Relaxed surfaces of Y2ZrNb2B10 (P6mm)

Miller indices refer to the conventional cell with roughly a = 3.2 Å, c = 18.1 Å. A slab's termination, or an adsorbate's site, needn't be the most stable one. Unless it was free, the lattice is the bulk crystal's, which may come from another functional.

A (0001) slab (20 B, 4 Nb, 4 Y and 2 Zr atoms), relaxed in r2SCAN with the first 16 atoms held:
30
Lattice="3.1591 0 0 0 5.4718 0 0 0 33.3564" pbc="T T F"
B 1.58 0.912 12.952
B 0 1.824 12.952
B 0 3.648 12.952
B 1.58 4.56 12.952
Y 0 0 14.913
Y 1.58 2.736 14.913
B 1.58 0.912 16.904
B 0 1.824 16.904
B 0 3.648 16.904
B 1.58 4.56 16.904
Zr 0 0 18.685
Zr 1.58 2.736 18.685
B 1.58 0.912 20.436
B 0 1.824 20.436
B 0 3.648 20.436
B 1.58 4.56 20.436
Y 0 0 7.805
B 1.58 0.954 9.609
B 0 1.845 9.649
B 0 3.626 9.649
B 1.58 4.518 9.609
Nb 0 0 11.278
Nb 1.58 2.736 11.32
Nb 0 0 22.051
Nb 1.58 2.736 22.091
B 1.58 0.892 23.726
B 1.58 4.58 23.726
B 0 1.779 23.782
B 0 3.692 23.782
Y 1.58 2.736 25.572

A (0001) slab (10 B, 2 Nb, 2 Y and 1 Zr atoms), relaxed in r2SCAN with the first 6 atoms held:
15
Lattice="3.1591 0 0 -1.5796 2.7359 0 0 0 31.3916" pbc="T T F"
B 1.58 0.912 12.952
B 0 1.824 12.952
Y 0 0 14.913
B 1.58 0.912 16.904
B 0 1.824 16.904
Zr 0 0 18.685
Y 0 0 7.763
B 1.58 0.912 9.633
B 0 1.824 9.633
Nb 0 0 11.294
B 1.58 0.912 20.441
B 0 1.824 20.441
Nb 0 0 22.074
B 1.58 0.912 23.691
B 0 1.824 23.691

A (10-15) slab (50 B, 10 Nb, 10 Y and 5 Zr atoms), relaxed in r2SCAN with the first 20 atoms held:
75
Lattice="3.1591 0 0 1.5796 22.653 0 0 0 24.9826" pbc="T T F"
B 1.58 22.645 10.742
B 3.159 9.076 10.76
B 3.159 18.177 10.79
B 1.58 3.177 12.011
B 1.58 12.273 12.038
B 3.159 7.974 12.214
B 3.159 17.076 12.244
B 1.58 21.543 12.196
Nb 1.58 0.749 12.46
Y 3.159 5.294 12.471
Nb 1.58 9.847 12.488
Y 3.159 14.387 12.495
Zr 1.58 19.046 12.593
B 3.159 2.626 12.738
B 3.159 11.722 12.765
B 1.58 7.424 12.941
B 3.159 20.992 12.923
B 1.58 16.525 12.971
B 3.159 1.525 14.192
B 3.159 10.621 14.219
B 1.58 6.441 7.832
B 1.58 15.542 7.861
B 3.159 2.297 7.955
Y 3.159 8.662 7.959
B 3.159 11.426 8.027
Y 3.159 17.766 7.95
B 3.159 20.508 8.041
Zr 1.58 22.379 8.225
Nb 1.58 4.051 8.258
B 3.159 5.927 8.288
Nb 1.58 13.162 8.274
B 3.159 15.031 8.327
B 1.58 1.675 8.382
B 1.58 10.779 8.524
B 1.58 19.899 8.584
B 3.159 4.823 9.867
B 3.159 13.928 9.899
B 1.58 0.543 10.005
B 1.58 9.619 9.993
B 1.58 18.714 10.027
Nb 3.159 2.385 10.324
Y 1.58 6.973 10.323
Y 1.58 16.075 10.333
Nb 3.159 11.477 10.355
Zr 3.159 20.694 10.436
B 1.58 4.268 10.566
B 1.58 13.365 10.588
B 1.58 6.327 14.382
B 3.159 19.893 14.373
B 1.58 15.442 14.465
Y 1.58 3.619 14.63
Nb 3.159 8.213 14.62
Nb 1.58 21.753 14.611
Y 1.58 12.719 14.664
Zr 3.159 17.401 14.742
B 1.58 0.978 14.962
B 1.58 10.07 14.98
B 3.159 5.775 15.074
B 1.58 19.336 15.079
B 3.159 14.907 15.181
B 1.58 8.908 16.445
B 3.159 22.485 16.458
B 3.159 4.67 16.659
Nb 1.58 6.532 16.694
B 3.159 13.719 16.691
B 1.58 18.238 16.717
Nb 3.159 20.096 16.684
B 3.159 8.265 16.946
B 1.58 21.858 16.946
Y 3.159 1.935 16.989
Y 3.159 11.014 17.041
Zr 1.58 15.731 16.953
B 1.58 4.162 17.117
B 1.58 13.167 17.141
B 3.159 17.675 17.189

A (1 1 -2 10) slab (90 B, 18 Nb, 18 Y and 9 Zr atoms), relaxed in r2SCAN with the first 45 atoms held:
135
Lattice="5.4718 0 0 0 23.9903 0 0 0 25.0646" pbc="T T F"
B 1.824 2.48 11.217
B 3.648 2.48 11.217
B 1.824 12.109 11.246
B 3.648 12.109 11.246
Nb 2.736 0.187 11.309
Y 2.736 4.999 11.321
Nb 2.736 9.818 11.34
Y 2.736 14.625 11.348
B 1.824 7.53 11.437
B 3.648 7.53 11.437
B 1.824 21.902 11.418
B 3.648 21.902 11.418
B 1.824 17.164 11.47
B 3.648 17.164 11.47
Zr 2.736 19.544 11.454
B 0.912 1.44 12.405
B 4.56 1.44 12.405
B 0.912 11.069 12.434
B 4.56 11.069 12.434
Y 0 3.959 12.51
Nb 0 8.778 12.529
Y 0 13.585 12.537
Nb 0 23.137 12.498
B 0.912 6.49 12.626
B 4.56 6.49 12.626
Zr 0 18.504 12.643
B 0.912 20.862 12.607
B 4.56 20.862 12.607
B 0.912 16.124 12.659
B 4.56 16.124 12.659
B 1.824 0.4 13.594
B 3.648 0.4 13.594
B 1.824 10.029 13.623
B 3.648 10.029 13.623
Y 2.736 2.919 13.699
Nb 2.736 7.738 13.718
Y 2.736 12.545 13.726
Nb 2.736 22.097 13.687
B 1.824 5.45 13.815
B 3.648 5.45 13.815
B 1.824 15.084 13.848
B 3.648 15.084 13.848
Zr 2.736 17.464 13.832
B 1.824 19.822 13.796
B 3.648 19.822 13.796
Y 0 8.3 7.64
Y 0 17.979 7.655
B 0.808 5.528 7.825
B 4.664 5.528 7.825
Nb 0 3.307 7.944
B 0.805 15.162 7.855
B 4.666 15.162 7.855
Zr 0 22.71 7.924
B 0.859 1.12 8.01
B 4.613 1.12 8.01
Nb 0 12.941 7.967
B 0.864 10.772 8.063
B 4.608 10.772 8.063
B 0.842 20.408 8.073
B 4.629 20.408 8.073
B 1.843 4.491 8.744
B 3.629 4.491 8.744
B 1.844 14.13 8.78
B 3.628 14.13 8.78
Y 2.736 7.105 8.859
Y 2.736 16.739 8.878
B 1.827 23.986 8.942
B 3.645 23.986 8.942
Nb 2.736 2.245 8.987
B 1.811 9.629 9
B 3.66 9.629 9
Nb 2.736 11.875 9.016
B 1.815 19.292 9.048
B 3.657 19.292 9.048
Zr 2.736 21.636 9.041
B 0.902 3.515 10.071
B 4.57 3.515 10.071
B 0.901 13.152 10.1
B 4.571 13.152 10.1
Nb 0 1.218 10.205
Y 0 6.091 10.174
B 0.913 8.578 10.216
B 4.559 8.578 10.216
Nb 0 10.847 10.236
Y 0 15.733 10.198
B 0.91 18.222 10.241
B 4.562 18.222 10.241
B 0.913 22.958 10.222
B 4.559 22.958 10.222
Zr 0 20.606 10.327
Nb 0 6.707 14.821
B 0.915 8.975 14.842
B 4.557 8.975 14.842
Nb 0 21.058 14.807
B 0.913 23.341 14.822
B 4.558 23.341 14.822
Y 0 1.835 14.851
Y 0 11.459 14.886
Zr 0 16.412 14.943
B 0.906 18.77 14.949
B 4.566 18.77 14.949
B 0.902 4.403 14.953
B 4.57 4.403 14.953
B 0.898 14.048 15.042
B 4.574 14.048 15.042
Nb 2.736 5.675 16.038
Nb 2.736 20.036 16.019
B 1.81 22.293 16.043
B 3.662 22.293 16.043
B 1.813 7.919 16.059
B 3.659 7.919 16.059
Y 2.736 0.822 16.174
Y 2.736 10.438 16.205
Zr 2.736 15.386 16.232
B 1.843 3.428 16.279
B 3.629 3.428 16.279
B 1.846 13.027 16.315
B 3.626 13.027 16.315
B 1.836 17.781 16.279
B 3.636 17.781 16.279
B 0.865 6.778 16.993
B 4.607 6.778 16.993
B 0.862 21.16 16.985
B 4.61 21.16 16.985
Nb 0 4.612 17.086
Nb 0 18.986 17.06
B 0.807 2.392 17.2
B 4.665 2.392 17.2
B 0.797 11.981 17.224
B 4.675 11.981 17.224
B 0.831 16.716 17.234
B 4.641 16.716 17.234
Zr 0 14.295 17.343
Y 0 9.229 17.411
Y 0 23.625 17.399

A (10-13) slab (50 B, 10 Nb, 10 Y and 5 Zr atoms), relaxed in r2SCAN with the first 27 atoms held:
75
Lattice="3.1591 0 0 1.5796 19.8343 0 0 0 28.1195" pbc="T T F"
B 1.58 14.269 12.025
Y 3.159 16.432 12.006
B 1.58 18.622 12
B 1.58 6.144 12.339
Nb 3.159 4.251 12.48
B 1.58 2.38 12.631
B 3.159 13.892 12.855
Nb 1.58 12.002 12.998
B 3.159 10.114 13.141
B 3.159 2.003 13.462
Zr 1.58 0.032 13.567
B 1.58 17.867 13.66
B 1.58 5.389 13.999
Y 3.159 7.556 13.982
B 1.58 9.737 13.972
B 3.159 13.137 14.515
Y 1.58 15.299 14.497
B 3.159 17.49 14.491
B 3.159 5.012 14.829
Nb 1.58 3.119 14.971
B 3.159 1.248 15.122
B 1.58 12.759 15.346
Nb 3.159 10.869 15.488
B 1.58 8.982 15.632
B 1.58 0.871 15.952
Zr 1.58 18.734 16.058
B 3.159 16.735 16.151
B 1.579 4.513 7.955
B 3.159 4.279 8.401
B 3.159 12.249 8.488
Zr 1.58 2.213 8.569
B 3.159 0.402 8.819
Y 3.159 9.73 8.799
B 1.579 12.042 8.922
B 1.579 7.655 9.202
Y 1.579 17.571 9.302
B 3.159 19.783 9.495
B 3.159 15.443 9.686
B 3.159 7.264 9.814
Nb 1.579 5.416 10.016
B 3.159 3.502 10.114
B 1.58 15.049 10.304
Nb 3.159 13.184 10.535
B 1.58 11.229 10.612
B 1.58 3.117 10.942
Zr 3.159 1.144 11.105
B 3.159 18.966 11.143
B 3.159 10.857 11.438
B 3.159 6.511 11.54
Y 1.58 8.732 11.513
B 3.159 8.588 16.435
B 3.159 4.262 16.541
Y 1.579 6.403 16.501
Y 3.159 14.135 16.98
B 1.58 16.368 16.977
B 1.58 12.012 17.062
Nb 3.159 1.97 17.419
B 1.579 3.893 17.367
B 1.579 0.079 17.613
Nb 1.579 9.725 17.916
B 3.159 11.643 17.884
B 3.159 7.818 18.108
B 1.58 19.55 18.434
Zr 3.159 17.529 18.541
B 1.58 15.557 18.703
B 1.579 7.482 18.916
B 1.579 3.08 19.05
Y 3.159 5.229 19.14
B 3.159 15.136 19.291
B 3.159 10.833 19.552
B 3.159 2.604 19.686
Y 1.58 13.026 19.678
Nb 1.579 0.921 19.762
Nb 3.159 8.678 20.249
B 1.58 10.356 20.201
